Relaxed point defects in Cu2ZnTiSe4 (Pmn21)

Each is one defect in a periodic cell, named by the atoms that it adds and removes. Nearby atoms may have rearranged, and its site needn't be the most stable one. Unless it was free, the lattice is the bulk crystal's, which may come from another functional.

One Cu vacancy (Cu15Se32Ti8Zn8), relaxed in r2SCAN:
63
Lattice="7.908 6.8125 -6.541 7.908 -6.8125 -6.541 -7.908 -6.8125 -6.541" pbc="T T T"
Se 5.939 -5.708 -17.196
Zn 7.975 -4.534 -16.384
Cu 5.945 -7.98 -16.338
Se 3.957 -4.603 -13.978
Se 1.964 -7.912 -13.938
Se 5.936 -7.905 -13.931
Se 7.915 -4.536 -13.902
Se 1.938 -1.076 -13.903
Se 5.918 -1.101 -13.924
Se 9.876 -1.094 -13.939
Se 13.852 -1.07 -13.933
Zn 3.945 -9.156 -13.136
Cu 1.969 -5.649 -13.071
Cu 5.941 -5.639 -13.055
Zn 3.896 -2.291 -13.117
Zn 11.877 -2.292 -13.108
Ti 7.9 -2.248 -13.13
Se 3.952 -9.094 -10.655
Se -0.012 -9.043 -10.709
Se -1.978 -5.727 -10.663
Se 1.984 -5.724 -10.666
Se 5.929 -5.712 -10.652
Se 0.025 -2.209 -10.707
Se 7.903 -2.222 -10.715
Se 2.02 1.11 -10.704
Se 5.919 1.089 -10.683
Se 9.895 1.093 -10.666
Se 3.945 -2.287 -10.64
Se 11.87 -2.265 -10.643
Ti 3.937 2.238 -9.861
Ti 11.869 2.245 -9.853
Cu -1.983 -7.994 -9.784
Cu 1.974 -7.998 -9.805
Cu 5.918 -7.987 -9.794
Ti 3.952 -4.565 -9.849
Zn -0.003 -4.509 -9.84
Zn 7.906 -4.505 -9.765
Cu 5.918 -1.172 -9.804
Cu 9.885 -1.177 -9.797
Cu 1.999 -1.112 -9.796
Zn 7.897 2.288 -9.837
Se -3.99 -4.61 -7.475
Se 3.953 -4.591 -7.434
Se -0.008 -4.534 -7.368
Se 1.963 -1.079 -7.384
Se 5.92 -1.088 -7.401
Se 3.941 2.223 -7.432
Se 7.901 2.269 -7.373
Se 7.949 -4.518 -7.331
Cu -2.019 -5.621 -6.553
Zn 3.946 -2.291 -6.56
Ti 7.892 -2.265 -6.595
Ti -0.003 -2.249 -6.586
Ti 7.921 4.567 -6.595
Cu 1.969 -5.641 -6.527
Cu 5.969 -5.602 -6.521
Cu 1.975 1.183 -6.478
Cu 5.923 1.176 -6.524
Se -0.005 -2.222 -4.17
Se 3.939 -2.276 -4.085
Se 1.973 1.091 -4.088
Ti 3.963 2.258 -3.3
Cu 1.961 -1.183 -3.2
